Relaxed crystal structures

MnFe3Al4 (P4/mmm), relaxed in r2SCAN:
{"group": "P4/mmm", "cell": {"a": 3.874, "c": 6.848}, "sites": [["Mn", "1a", 0, 0, 0], ["Fe", "1c", 0.5, 0.5, 0], ["Fe", "1b", 0, 0, 0.5], ["Fe", "1d", 0.5, 0.5, 0.5], ["Al", "4i", 0, 0.5, 0.2555]]}

GdMnAl4 (Pmma), relaxed in r2SCAN:
{"group": "Pmma", "cell": {"a": 7.718, "b": 4.041, "c": 6.866}, "sites": [["Gd", "2e", 0.25, 0, 0.3747], ["Mn", "2e", 0.25, 0, 0.8019], ["Al", "2a", 0, 0, 0], ["Al", "2f", 0.25, 0.5, 0.0392], ["Al", "4j", 0.066, 0.5, 0.6928]]}

GdMnAl4 (Cmcm), relaxed in r2SCAN:
{"group": "Cmcm", "cell": {"a": 4.132, "b": 15.986, "c": 6.613}, "sites": [["Gd", "4c", 0, 0.117, 0.25], ["Mn", "4c", 0, 0.7691, 0.25], ["Al", "8f", 0, 0.3229, 0.0548], ["Al", "4c", 0, 0.924, 0.25], ["Al", "4b", 0, 0.5, 0]]}
